Relaxed structures: amorphous Ge25Si8Se67

A learned potential made each cell by melting and quenching, and set its density. DFT then relaxed only the atoms.

A cell of the glass (Ge20Se53Si6), relaxed in r2SCAN-D3:
79
Lattice="13.6904 0 0 0 13.6904 0 0 0 13.6904" pbc="T T T"
Se 6.048 4.421 0.046
Ge 0.916 9.022 0.32
Se 12.338 9.605 0.458
Se 9.651 2.985 0.907
Ge 3.831 9.345 1.129
Se 7.262 11.301 1.24
Se 13.471 3.269 1.283
Si 5.719 6.323 1.267
Se 13.545 13.256 1.417
Se 7.776 7.356 1.454
Se 6.821 0.839 1.648
Ge 7.382 3.17 1.602
Se 3.177 2.115 1.65
Ge 2.445 5.688 2.039
Ge 0.986 1.485 2.291
Se 11.414 6.137 2.321
Se 1.951 8.338 2.375
Ge 5.418 10.772 2.394
Ge 4.792 0.803 2.864
Ge 10.028 4.258 2.883
Ge 13.028 4.59 3.211
Se 4.627 6.019 3.212
Se 3.825 12.354 3.198
Se 9.561 9.976 3.252
Se 7.792 4.321 3.648
Ge 7.674 8.393 3.556
Ge 12.913 13.019 3.692
Se 13.158 10.662 3.82
Se 10.622 0.019 4.145
Se 1.311 5.228 4.241
Se 5.755 9.42 4.352
Se 0.718 0.938 4.606
Se 11.481 3.402 4.57
Se 5.035 2.003 4.908
Ge 9.377 11.868 4.903
Se 7.1 12.432 5.17
Ge 10.325 8.8 5.326
Se 8.581 7.203 5.409
Se 12.399 7.782 5.746
Si 13.646 9.7 5.838
Se 2.059 8.856 6.007
Ge 6.812 0.911 6.109
Se 8.758 2.233 6.412
Se 10.138 10.648 6.784
Se 6.073 4.844 6.941
Se 3.567 12.095 7.35
Se 13.608 11.128 7.603
Si 2.092 10.399 7.702
Se 7.981 3.814 7.945
Se 6.268 9.623 7.869
Se 5.627 0.822 8.145
Se 2.439 5.422 8.098
Se 1.081 1.824 8.36
Se 9.008 7.048 8.797
Ge 4.669 5.046 8.858
Ge 4.66 10.897 9.077
Se 9.126 12.745 9.132
Se 11.081 2.546 9.363
Si 2.035 3.614 9.448
Ge 7.019 8.133 9.531
Se 2.785 9.574 9.715
Ge 7.021 13.583 9.81
Si 13.223 2.09 10.019
Se 4.12 3.244 10.312
Se 5.474 6.584 10.449
Ge 9.912 0.826 10.538
Se 11.767 9.256 10.461
Ge 9.787 8.014 10.804
Se 5.516 12.101 10.934
Se 13.253 0.046 11.05
Se 0.437 3.919 11.06
Se 7.804 1.518 11.377
Se 7.864 9.213 11.468
Se 11.3 0.218 12.35
Si 12.278 8.123 12.381
Se 10.615 6.571 12.49
Se 0.69 7.241 12.467
Se 4.541 7.559 13.427
Se 2.458 10.684 13.391

A cell of the glass (Ge20Se54Si7), relaxed in r2SCAN-D3:
81
Lattice="13.7994 0 0 0 13.7994 0 0 0 13.7994" pbc="T T T"
Se 11.419 3.266 0.017
Ge 13.241 8.642 0.041
Ge 6.387 4.089 0.104
Se 7.656 9.412 0.268
Se 3.882 10.694 0.335
Ge 13.451 4.71 0.39
Si 9.612 8.26 0.369
Se 2.784 7.107 1.358
Se 6.504 13.565 1.371
Se 4.648 3.325 1.516
Se 12.825 6.714 1.456
Se 1.384 3.688 1.627
Se 0.17 10.234 1.597
Ge 2.425 9.463 1.792
Se 7.858 4.751 1.85
Ge 4.677 12.165 2.027
Si 11.351 2.155 2.199
Se 9.95 11.562 2.153
Se 13.083 0.717 2.328
Se 9.274 1.417 2.544
Se 10.231 7.7 2.53
Ge 7.934 10.296 2.474
Si 6.022 4.215 3.104
Se 3.019 13.391 3.089
Ge 0.132 2.737 3.376
Se 11.854 3.876 3.596
Se 5.97 10.914 3.604
Se 8.36 8.403 3.792
Ge 9.802 13.201 3.817
Se 2.823 9.585 4.095
Se 5.17 6.041 4.177
Ge 1.67 11.788 4.558
Se 6.442 2.876 4.902
Se 12.827 8.174 4.856
Se 11.754 13.284 5.184
Se 1.198 2.172 5.379
Se 8.204 12.815 5.531
Si 6.269 4.953 5.848
Se 1.944 5.964 5.955
Se 8.309 5.896 6.304
Ge 13.229 10.075 6.383
Si 13.742 6.984 6.505
Se 3.065 11.633 6.66
Ge 0.817 4.089 6.788
Ge 10.181 12.498 6.796
Se 12.483 5.07 6.994
Se 10.508 10.097 7.044
Se 5.284 4.979 7.919
Se 0.263 8.506 8.147
Se 0.185 0.197 8.152
Ge 2.404 13.037 8.381
Ge 7.411 5.829 8.478
Se 10.094 0.139 8.664
Se 4.105 0.845 8.861
Se 1.716 3.548 8.946
Ge 10.869 9.727 9.404
Si 0.25 1.932 9.636
Se 11.317 7.441 9.688
Se 7.413 7.882 9.685
Se 11.949 2.876 9.934
Se 8.797 4.564 9.91
Se 12.599 11.185 10.105
Se 9.027 10.76 10.493
Se 2.549 11.841 10.464
Ge 10.649 12.508 10.457
Ge 9.266 6.757 10.686
Ge 4.154 13.497 10.91
Se 6.344 12.812 11.508
Se 3.925 5.714 11.61
Se 0.569 1.133 11.8
Ge 12.097 1.696 11.967
Se 0.527 5.093 12.1
Se 1.064 8.67 12.079
Se 7.266 2.356 12.533
Se 10.579 13.761 12.486
Se 5.935 6.123 12.704
Se 3.734 0.988 12.878
Ge 2.182 6.742 12.895
Se 9.363 6.297 13.008
Si 5.953 0.571 13.134
Se 11.184 9.547 13.098

A cell of the glass (Ge20Se53Si6), relaxed in r2SCAN-D3:
79
Lattice="13.6904 0 0 0 13.6904 0 0 0 13.6904" pbc="T T T"
Ge 3.143 13.048 0.148
Se 12.405 0.549 0.261
Ge 1.554 9.482 0.328
Ge 0.628 1.78 0.588
Se 0.497 4.12 0.769
Ge 6.254 2.616 1.013
Se 4.359 4.044 1.119
Se 13.306 8.749 1.515
Ge 13.571 12.404 1.531
Se 6.248 7.593 1.726
Se 8.566 7.634 1.733
Ge 7.405 13.024 1.922
Se 5.415 0.629 2.013
Se 1.843 0.432 2.147
Se 7.824 3.967 2.175
Se 3.032 9.657 2.204
Se 9.314 0.585 2.443
Ge 5.884 5.324 2.424
Se 11.689 5.912 2.908
Ge 0.062 4.752 3.04
Ge 1.248 8.422 3.211
Se 11.103 11.08 3.397
Se 1.951 6.164 3.493
Se 7.415 11.54 3.724
Si 9.505 12.55 3.982
Se 0.18 2.824 4.429
Se 3.399 11.815 4.615
Se 5.166 5.305 4.691
Se 4.938 1.807 5.146
Ge 11.236 5.956 5.245
Se 7.151 6.503 5.255
Se 10.011 7.958 5.444
Se 0.71 9.125 5.416
Se 13.663 12.84 5.649
Se 10.317 3.866 5.868
Si 1.523 11.249 5.854
Ge 11.646 11.312 5.853
Se 9.993 13.214 6.058
Ge 4.225 13.428 6.139
Ge 12.655 3.645 6.341
Se 4.307 8.535 6.421
Se 13.166 5.944 6.604
Si 6.268 7.537 7.114
Ge 4.136 2.461 7.274
Se 5.938 12.388 7.408
Se 2.503 0.748 7.471
Se 2.857 4.409 7.528
Se 7.683 9.322 7.635
Si 9.714 8.25 7.686
Se 2.031 11.013 8.102
Si 3.131 9.01 8.327
Se 13.037 2.395 8.353
Se 11.372 9.543 8.609
Se 6.006 6 8.716
Se 5.896 2.327 8.88
Se 1.499 7.49 8.987
Se 9.685 6.44 9.132
Si 6.124 0.079 9.197
Ge 2.149 3.803 9.737
Se 13.455 4.176 9.804
Se 8.24 13.492 10.039
Se 2.332 1.43 10.31
Ge 7.249 7.447 10.289
Se 4.355 9.082 10.287
Ge 10.923 8.058 10.439
Ge 2.932 7.249 10.838
Se 4.93 12.927 11.016
Se 3.513 4.959 11.298
Se 12.55 7.019 11.841
Se 9.518 9.094 12.046
Ge 6.98 13.49 12.066
Se 7.23 5.845 12.178
Se 2.568 1.656 12.745
Se 7.326 2.082 12.66
Se 10.929 5.599 12.763
Se 1.1 11.538 12.926
Ge 9.007 7.036 13.136
Se 2.186 7.396 13.052
Se 7.521 11.783 13.593

A cell of the glass (Ge20Se53Si6), relaxed in r2SCAN-D3:
79
Lattice="13.6904 0 0 0 13.6904 0 0 0 13.6904" pbc="T T T"
Se 10.287 3.961 0.58
Si 0.165 0.503 0.912
Se 11.59 0.772 0.859
Si 10.812 6.129 0.948
Se 4.957 7.056 1.06
Se 4.031 13.263 1.088
Ge 6.206 0.513 1.306
Ge 2.79 5.763 1.267
Se 8.763 7.203 1.256
Se 0.645 12.05 1.42
Ge 3.305 1.809 1.572
Se 6.646 3.92 2.035
Se 7.97 13.008 2.245
Se 1.078 2.12 2.36
Ge 11.878 3.598 2.518
Se 12.436 6.093 2.46
Si 5.415 5.82 2.851
Se 5.392 2.158 3.019
Se 7.079 9.741 3.352
Se 3.438 5.09 3.596
Se 12.794 9.625 3.589
Se 10.434 9.727 3.604
Ge 13.387 11.961 3.624
Se 9.866 3.348 4.037
Se 7.204 6.248 4.233
Ge 7.03 11.973 4.189
Se 11.613 13.436 4.178
Se 4.966 12.79 5.023
Si 6.788 8.3 5.105
Se 1.334 12.844 5.112
Se 4.563 8.443 5.65
Ge 13.212 0.53 5.805
Se 13.352 2.908 5.811
Se 11.886 7.001 5.904
Ge 10.409 8.897 5.871
Ge 11 3.424 6.035
Se 8.365 12.365 6.087
Se 5.57 4.684 6.799
Se 2.997 1.638 6.916
Se 8.229 8.524 6.859
Se 11.565 10.747 6.89
Ge 6.233 12.657 7.089
Se 2.107 5.614 7.238
Ge 4.27 6.626 7.179
Se 10.883 5.425 7.313
Se 9.926 2.011 7.628
Ge 3.554 3.797 7.702
Se 13.124 13.483 8.035
Se 1.594 9.182 8.21
Se 5.484 10.69 8.244
Se 6.411 0.858 8.476
Ge 4.108 1.13 8.98
Ge 11.772 1.48 9.006
Ge 11.165 10.311 9.172
Se 4.773 7.32 9.404
Se 9.066 11.33 9.413
Se 11.411 7.972 9.457
Se 13.217 3.205 9.758
Si 2.841 8.395 9.946
Ge 13.603 8.781 9.902
Se 3.84 3.238 10.006
Se 3.132 13.119 10.248
Ge 4.819 11.464 10.366
Se 12.93 10.946 10.642
Se 10.855 0.324 10.866
Se 1.242 7.272 11.165
Se 7.875 8.194 11.423
Ge 8.239 10.529 11.469
Se 3.538 9.858 11.552
Se 11.999 3.812 11.755
Se 6.503 12.074 11.923
Ge 12.18 1.548 12.38
Se 0.785 0.879 12.451
Se 11.468 7.284 12.781
Se 7.044 1.626 13.134
Si 9.459 8.297 13.088
Ge 6.077 3.893 13.222
Se 9.728 10.571 13.289
Se 3.627 3.455 13.582

A cell of the glass (Ge20Se54Si7), relaxed in r2SCAN-D3:
81
Lattice="13.7994 0 0 0 13.7994 0 0 0 13.7994" pbc="T T T"
Se 0.062 12.874 0.023
Si 7.964 0.45 0.073
Se 9.376 2.273 0.104
Se 0.975 6.791 0.074
Ge 7.047 3.534 0.715
Se 1.057 10.898 0.864
Se 9.18 12.679 1.065
Se 11.166 9.832 1.168
Se 6.277 1.151 1.549
Se 11.238 5.801 1.672
Si 5.482 10.208 1.843
Se 7.559 9.228 1.983
Ge 10.199 0.909 2.1
Ge 0.184 0.066 2.197
Si 13.104 10.453 2.268
Se 12.881 2.207 2.562
Ge 11.374 7.986 2.607
Se 3.902 8.686 2.578
Se 0.968 3.696 2.791
Se 2.452 0.209 2.857
Se 7.597 4.145 2.975
Ge 8.036 1.803 3.233
Se 13.53 8.515 3.454
Se 5.306 11.746 3.561
Se 12.77 12.306 3.595
Ge 2.056 2.141 4.178
Ge 7.879 9.492 4.282
Si 4.403 9.855 4.473
Se 9.873 7.977 4.59
Se 4.081 3.049 5.015
Se 8.717 11.512 5.044
Se 7.206 1.008 5.346
Se 2.282 10.125 5.328
Ge 10.937 10.414 5.301
Se 10.146 3.58 5.728
Se 6.016 8.788 5.71
Se 0.648 1.331 5.911
Se 6.772 5.28 6.216
Ge 9.141 1.582 6.567
Se 10.903 0.004 6.682
Se 3.389 6.618 7.093
Ge 3.542 2.462 7.262
Se 4.176 0.179 7.432
Ge 8.683 4.482 7.372
Se 1.228 2.924 7.513
Si 2.032 10.341 7.602
Se 11.12 10.21 7.783
Ge 5.305 5.553 8.063
Se 0.486 8.698 8.195
Se 0.892 12.22 8.281
Ge 10.102 12.247 8.317
Se 4.173 10.294 8.436
Se 9.666 6.336 8.497
Se 8.279 2.47 8.622
Se 7.745 12.232 8.6
Se 4.703 3.509 9.042
Ge 2.116 7.206 8.989
Si 2.778 13.257 9.078
Se 6.188 7.081 9.62
Se 11.117 3.197 9.878
Se 1.209 5.135 10.149
Se 3.878 11.686 10.321
Se 10.712 12.968 10.504
Se 13.781 1.016 10.65
Ge 9.995 5.221 10.56
Se 2.336 1.015 10.719
Ge 13.194 3.327 10.94
Ge 8.443 12.333 10.896
Se 3.015 8.125 10.981
Se 7.922 4.392 11.556
Si 6.236 6.033 11.639
Se 11.467 6.774 11.646
Se 6.996 0.2 11.841
Ge 6.145 9.643 11.866
Ge 2.398 6.106 12.029
Se 8.532 10.31 12.02
Se 4.371 4.792 12.486
Se 6.755 7.569 13.161
Se 13.142 3.466 13.281
Ge 12.63 5.783 13.504
Se 5.085 11.104 13.669

A cell of the glass (Ge20Se54Si6), relaxed in r2SCAN-D3:
80
Lattice="13.7518 0 0 0 13.7518 0 0 0 13.7518" pbc="T T T"
Se 6.709 9.792 0.045
Se 4.41 3.76 0.139
Se 10.486 10.399 0.076
Ge 12.849 10.177 0.242
Se 4.624 13.118 0.17
Se 11.436 0.561 0.413
Ge 12.772 2.404 0.769
Se 7.788 13.456 0.761
Ge 9.315 1.925 0.865
Se 11.5 4.376 1.092
Ge 5.123 11.048 1.278
Se 1.645 5.446 1.671
Se 3.187 9.784 1.752
Si 1.968 11.716 1.826
Ge 2.736 1.339 2.077
Ge 3.764 4.504 2.331
Se 13.556 11.15 2.276
Se 0.31 2.469 2.839
Si 7.657 12.996 2.958
Se 5.076 6.309 3.194
Se 6.231 11.241 3.334
Se 10.84 8.055 3.517
Se 2.636 13.079 3.497
Se 10.357 2.353 3.768
Se 3.746 2.76 3.876
Se 9.608 12.344 4.007
Se 7.052 0.994 4.371
Ge 12.517 1.716 4.435
Se 8.794 8.369 4.61
Ge 9.288 0.681 5.065
Se 7.869 4.456 5.063
Se 0.561 7.405 5.323
Se 4.272 6.188 5.369
Se 12.566 13.31 5.441
Ge 12.014 7.909 5.566
Se 2.193 10.699 5.758
Ge 8.832 6.424 6.008
Se 12.825 3.043 6.378
Ge 6.113 5.113 6.507
Se 2.013 0.657 6.559
Se 11.015 6.176 6.827
Se 12.207 9.917 6.85
Se 5.011 12.878 6.795
Ge 0.727 9.212 6.858
Si 2.803 12.381 7.195
Ge 12.035 1.009 7.284
Se 9.652 0.923 7.426
Se 8.222 10.959 7.497
Se 5.594 3.175 7.776
Se 7.309 6.762 7.77
Se 1.661 4.017 8.035
Se 4.789 9.095 8.035
Ge 5.929 11.132 7.986
Ge 1.465 1.724 8.606
Se 1.377 8.288 8.977
Ge 3.735 3.715 9.15
Se 13.124 0.827 9.396
Si 3.084 9.701 9.424
Se 2.417 11.896 9.389
Si 8.318 10.993 9.77
Se 3.209 1.641 10.23
Se 11.291 8.744 10.309
Se 6.254 12.011 10.35
Se 10.006 12.351 10.412
Se 4.273 5.487 10.632
Se 7.998 8.925 10.69
Se 12.053 5.186 11.241
Se 2.122 5.798 11.473
Se 3.691 9.244 11.585
Ge 5.974 9.859 11.597
Ge 11.234 10.732 11.606
Se 13.452 11.426 12.039
Se 9.11 2.939 12.206
Ge 11.557 7.291 12.178
Se 0.699 2.528 12.839
Si 10.441 4.601 12.801
Se 9.521 6.689 13.223
Ge 2.157 4.349 13.393
Se 2.263 12.729 13.535
Se 13.358 7.876 13.655
